Relaxed structures: GaSb/GaAs0.3125Sb0.6875 on GaAs0.3125Sb0.6875(001)

Each layer is strained to the substrate's lattice, and an alloy is one quasirandom cell.

A superlattice of the two layers (As9Ga48Sb39), relaxed in r2SCAN:
96
Lattice="8.4372 0 0 0 8.4372 0 0 0 36.595" pbc="T T T"
Ga 0.024 4.227 0.658
Ga 4.195 4.324 0.733
Ga 0.003 8.427 0.704
Ga 4.218 8.339 0.788
Sb 6.346 4.242 2.247
Sb 2.091 4.244 2.29
Sb 2.09 8.415 2.307
Sb 6.35 8.415 2.302
Ga 2.11 2.113 3.832
Ga 6.328 2.123 3.817
Ga 2.082 6.327 3.882
Ga 6.358 6.314 3.864
Sb 4.222 2.115 5.396
Sb 8.434 2.116 5.398
Sb 4.224 6.324 5.405
Sb 8.434 6.324 5.457
Ga 4.222 0.003 6.967
Ga 8.435 0.017 6.984
Ga 0 4.204 6.991
Ga 4.221 4.217 6.973
Sb 2.114 0.005 8.544
Sb 6.325 0.005 8.544
Sb 2.114 4.215 8.543
Sb 6.325 4.215 8.544
Ga 2.112 2.114 10.114
Ga 6.326 2.111 10.11
Ga 2.11 6.325 10.109
Ga 6.328 6.327 10.105
Sb 4.222 2.117 11.673
Sb 8.434 2.116 11.676
Sb 4.222 6.322 11.674
Sb 8.434 6.322 11.674
Ga 0.001 0 13.229
Ga 4.218 0.005 13.222
Ga 4.232 4.216 13.249
Ga 8.423 4.219 13.256
Sb 2.115 0.004 14.783
Sb 6.323 0.005 14.784
Sb 2.113 4.215 14.797
Sb 6.323 4.214 14.849
Ga 2.126 6.333 16.341
Ga 2.109 2.104 16.358
Ga 6.328 2.075 16.397
Ga 6.314 6.362 16.376
Sb 0.018 2.078 17.944
Sb 4.199 2.078 17.947
Sb 0.019 6.362 17.887
Sb 4.202 6.355 17.947
Ga 0.002 4.249 19.409
Ga 4.218 4.215 19.46
Ga 0.089 8.406 19.538
Ga 4.123 8.436 19.576
Sb 2.086 4.229 20.978
Sb 6.353 4.238 20.986
As 2.085 8.411 21.014
Sb 6.345 8.42 21.04
Ga 2.017 2.019 22.42
Ga 6.441 2.133 22.532
Ga 2.1 6.399 22.5
Ga 6.333 6.307 22.608
As 0.045 2.112 23.927
Sb 4.194 2.111 23.911
As 0.032 6.327 23.927
As 4.184 6.319 23.922
Ga 0.093 4.229 25.332
Ga 4.215 8.34 25.331
Ga 0.015 8.433 25.269
Ga 4.113 4.306 25.391
As 2.093 4.239 26.825
Sb 2.101 8.425 26.848
Sb 6.345 8.421 26.84
Sb 6.333 4.235 26.854
Ga 2.108 2.218 28.281
Ga 2.097 6.225 28.303
Ga 6.324 2.094 28.396
Ga 6.338 6.344 28.422
Sb 0.037 2.112 29.912
Sb 4.177 2.113 29.913
Sb 0.04 6.325 29.912
Sb 4.178 6.324 29.921
Ga 8.435 4.233 31.447
Ga 4.087 0.003 31.511
Ga 4.218 4.214 31.474
Ga 0.121 8.42 31.489
Sb 6.339 8.425 32.943
Sb 2.091 4.224 33.002
Sb 6.343 4.234 33.01
As 2.087 8.42 33
Ga 2.019 2.01 34.432
Ga 6.432 2.088 34.499
Ga 2.103 6.412 34.497
Ga 6.329 6.353 34.566
As 0.022 2.081 35.91
Sb 4.208 2.086 35.915
As 0.013 6.354 35.902
As 4.202 6.359 35.906
